Relaxed structures from a DFT study of the aqueous cleavage of the Zr-N bond of Zr(OH)3-NHZr(OH)3 (a cluster model of the oxidised surface of a nitride of Zr) by acid hydrolysis with H3O⁺; 3 further explicit waters, hydrolysis

They can include metastable forms and fragments. Learned potentials proposed many of the starting structures.

The reactants' complex (16 H, 1 N, 10 O and 2 Zr atoms, charge +1, singlet), relaxed in B3LYP-D4 in a continuum of water:
29
pbc="F F F"
O 0.68 -3.678 1.259
Zr 0.769 -1.732 0.931
O 2.323 -1.599 -0.361
O 1.374 -0.271 2.175
N -0.583 -0.919 -0.587
Zr -1.352 1.309 -0.452
O -2.08 0.698 1.359
O -2.831 0.879 -1.693
O -1.655 3.273 -0.286
O -1.175 -1.588 2.137
O 0.706 1.715 0.495
O 2.41 0.861 -1.442
O -0.012 1.524 -2.315
H 0.567 -4.18 2.079
H 2.609 -2.29 -0.976
H 1.18 -0.239 3.124
H -0.174 -1.033 -1.519
H -2.395 1.327 2.024
H -3.036 0.272 -2.415
H -1.182 4.01 0.123
H -1.837 -2.285 2.016
H -1.63 -0.703 1.935
H -1.454 -1.461 -0.602
H 1.466 1.586 -0.124
H 0.928 1.126 1.266
H 3.292 1.127 -1.739
H 2.477 -0.074 -1.101
H -0.325 1.086 -3.122
H 0.94 1.26 -2.189

The products' complex (16 H, 1 N, 10 O and 2 Zr atoms, charge +1, singlet), relaxed in B3LYP-D4 in a continuum of water:
29
pbc="F F F"
O 1.207 -1.148 1.823
Zr 2.082 -1.271 0.08
O 3.297 -2.768 -0.361
O 1.786 0.267 -1.171
N 3.927 -0.09 0.919
Zr -2.111 0.533 0.745
O -3.202 2.023 -0.113
O -1.954 -1.252 -0.253
O -3.484 -0.05 2.008
O 0.308 -2.347 -0.732
O -0.62 0.868 2.078
O -2.188 2.713 -2.52
O -0.636 1.3 -0.792
H 0.546 -0.426 1.996
H 3.536 -3.518 0.203
H 2.211 0.428 -2.026
H 4.385 -0.581 1.693
H -4.13 2.143 0.137
H -2.604 -1.941 -0.048
H -4.231 -0.325 2.548
H -0.612 -1.921 -0.566
H 0.325 -2.654 -1.652
H 4.647 0.064 0.206
H -2.745 2.538 -1.718
H -0.093 1.681 2.052
H 3.666 0.835 1.274
H -2.597 2.198 -3.232
H 0.274 0.941 -0.988
H -0.992 1.761 -1.589
